Relaxed structures from a DFT study of a single Co adatom on Ru(0001)

They can include metastable forms and reference structures, such as a clean host or a free molecule. Learned potentials proposed many of the starting structures, and made any amorphous part.

A clean slab (Ru64), relaxed in r2SCAN+rVV10 with the first 32 atoms held:
64
Lattice="10.7864 0 0 5.3932 9.3413 0 0 0 21.9" pbc="T T F"
Ru 0 0 2
Ru 2.697 0 2
Ru 5.393 0 2
Ru 8.09 0 2
Ru 1.348 2.335 2
Ru 4.045 2.335 2
Ru 6.742 2.335 2
Ru 9.438 2.335 2
Ru 2.697 4.671 2
Ru 5.393 4.671 2
Ru 8.09 4.671 2
Ru 10.786 4.671 2
Ru 4.045 7.006 2
Ru 6.742 7.006 2
Ru 9.438 7.006 2
Ru 12.135 7.006 2
Ru 2.697 1.557 4.127
Ru 5.393 1.557 4.127
Ru 8.09 1.557 4.127
Ru 10.786 1.557 4.127
Ru 4.045 3.892 4.127
Ru 6.742 3.892 4.127
Ru 9.438 3.892 4.127
Ru 12.135 3.892 4.127
Ru 5.393 6.228 4.127
Ru 8.09 6.228 4.127
Ru 10.786 6.228 4.127
Ru 13.483 6.228 4.127
Ru 6.742 8.563 4.127
Ru 9.438 8.563 4.127
Ru 12.135 8.563 4.127
Ru 14.831 8.563 4.127
Ru 0 0 6.25
Ru 2.697 0 6.25
Ru 5.393 0 6.25
Ru 8.09 0 6.25
Ru 1.348 2.335 6.25
Ru 4.045 2.335 6.25
Ru 6.742 2.335 6.25
Ru 9.438 2.335 6.25
Ru 2.697 4.671 6.25
Ru 5.393 4.671 6.25
Ru 8.09 4.671 6.25
Ru 10.786 4.671 6.25
Ru 4.045 7.006 6.25
Ru 6.742 7.006 6.25
Ru 9.438 7.006 6.25
Ru 12.135 7.006 6.25
Ru 2.697 1.557 8.307
Ru 5.393 1.557 8.307
Ru 8.09 1.557 8.307
Ru 10.786 1.557 8.307
Ru 4.045 3.892 8.307
Ru 6.742 3.892 8.307
Ru 9.438 3.892 8.307
Ru 12.135 3.892 8.307
Ru 5.393 6.228 8.307
Ru 8.09 6.228 8.307
Ru 10.786 6.228 8.307
Ru 13.483 6.228 8.307
Ru 6.742 8.563 8.307
Ru 9.438 8.563 8.307
Ru 12.135 8.563 8.307
Ru 14.831 8.563 8.307

A clean slab (Ru64), relaxed in PBEsol with the first 32 atoms held:
64
Lattice="10.7644 0 0 5.3822 9.3222 0 0 0 21.8553" pbc="T T F"
Ru 0 0 1.996
Ru 2.691 0 1.996
Ru 5.382 0 1.996
Ru 8.073 0 1.996
Ru 1.345 2.33 1.996
Ru 4.037 2.33 1.996
Ru 6.728 2.33 1.996
Ru 9.419 2.33 1.996
Ru 2.691 4.661 1.996
Ru 5.382 4.661 1.996
Ru 8.073 4.661 1.996
Ru 10.764 4.661 1.996
Ru 4.037 6.992 1.996
Ru 6.728 6.992 1.996
Ru 9.419 6.992 1.996
Ru 12.11 6.992 1.996
Ru 2.691 1.554 4.118
Ru 5.382 1.554 4.118
Ru 8.073 1.554 4.118
Ru 10.764 1.554 4.118
Ru 4.037 3.884 4.118
Ru 6.728 3.884 4.118
Ru 9.419 3.884 4.118
Ru 12.11 3.884 4.118
Ru 5.382 6.215 4.118
Ru 8.073 6.215 4.118
Ru 10.764 6.215 4.118
Ru 13.456 6.215 4.118
Ru 6.728 8.545 4.118
Ru 9.419 8.545 4.118
Ru 12.11 8.545 4.118
Ru 14.801 8.545 4.118
Ru 0 0 6.237
Ru 2.691 0 6.237
Ru 5.382 0 6.237
Ru 8.073 0 6.237
Ru 1.345 2.33 6.237
Ru 4.037 2.33 6.237
Ru 6.728 2.33 6.237
Ru 9.419 2.33 6.237
Ru 2.691 4.661 6.237
Ru 5.382 4.661 6.237
Ru 8.073 4.661 6.237
Ru 10.764 4.661 6.237
Ru 4.037 6.992 6.237
Ru 6.728 6.992 6.237
Ru 9.419 6.992 6.237
Ru 12.11 6.992 6.237
Ru 2.691 1.554 8.292
Ru 5.382 1.554 8.292
Ru 8.073 1.554 8.292
Ru 10.764 1.554 8.292
Ru 4.037 3.884 8.292
Ru 6.728 3.884 8.292
Ru 9.419 3.884 8.292
Ru 12.11 3.884 8.292
Ru 5.382 6.215 8.292
Ru 8.073 6.215 8.292
Ru 10.764 6.215 8.292
Ru 13.456 6.215 8.292
Ru 6.728 8.545 8.292
Ru 9.419 8.545 8.292
Ru 12.11 8.545 8.292
Ru 14.801 8.545 8.292

A clean slab (Ru64), relaxed in RPBE with the first 32 atoms held:
64
Lattice="10.9376 0 0 5.4688 9.4723 0 0 0 22.207" pbc="T T F"
Ru 0 0 2.028
Ru 2.734 0 2.028
Ru 5.469 0 2.028
Ru 8.203 0 2.028
Ru 1.367 2.368 2.028
Ru 4.102 2.368 2.028
Ru 6.836 2.368 2.028
Ru 9.57 2.368 2.028
Ru 2.734 4.736 2.028
Ru 5.469 4.736 2.028
Ru 8.203 4.736 2.028
Ru 10.938 4.736 2.028
Ru 4.102 7.104 2.028
Ru 6.836 7.104 2.028
Ru 9.57 7.104 2.028
Ru 12.305 7.104 2.028
Ru 2.734 1.579 4.184
Ru 5.469 1.579 4.184
Ru 8.203 1.579 4.184
Ru 10.938 1.579 4.184
Ru 4.102 3.947 4.184
Ru 6.836 3.947 4.184
Ru 9.57 3.947 4.184
Ru 12.305 3.947 4.184
Ru 5.469 6.315 4.184
Ru 8.203 6.315 4.184
Ru 10.938 6.315 4.184
Ru 13.672 6.315 4.184
Ru 6.836 8.683 4.184
Ru 9.57 8.683 4.184
Ru 12.305 8.683 4.184
Ru 15.039 8.683 4.184
Ru 0 0 6.336
Ru 2.734 0 6.336
Ru 5.469 0 6.336
Ru 8.203 0 6.336
Ru 1.367 2.368 6.336
Ru 4.102 2.368 6.336
Ru 6.836 2.368 6.336
Ru 9.57 2.368 6.336
Ru 2.734 4.736 6.336
Ru 5.469 4.736 6.336
Ru 8.203 4.736 6.336
Ru 10.938 4.736 6.336
Ru 4.102 7.104 6.336
Ru 6.836 7.104 6.336
Ru 9.57 7.104 6.336
Ru 12.305 7.104 6.336
Ru 2.734 1.579 8.421
Ru 5.469 1.579 8.421
Ru 8.203 1.579 8.421
Ru 10.938 1.579 8.421
Ru 4.102 3.947 8.421
Ru 6.836 3.947 8.421
Ru 9.57 3.947 8.421
Ru 12.305 3.947 8.421
Ru 5.469 6.315 8.421
Ru 8.203 6.315 8.421
Ru 10.938 6.315 8.421
Ru 13.672 6.315 8.421
Ru 6.836 8.683 8.421
Ru 9.57 8.683 8.421
Ru 12.305 8.683 8.421
Ru 15.039 8.683 8.421
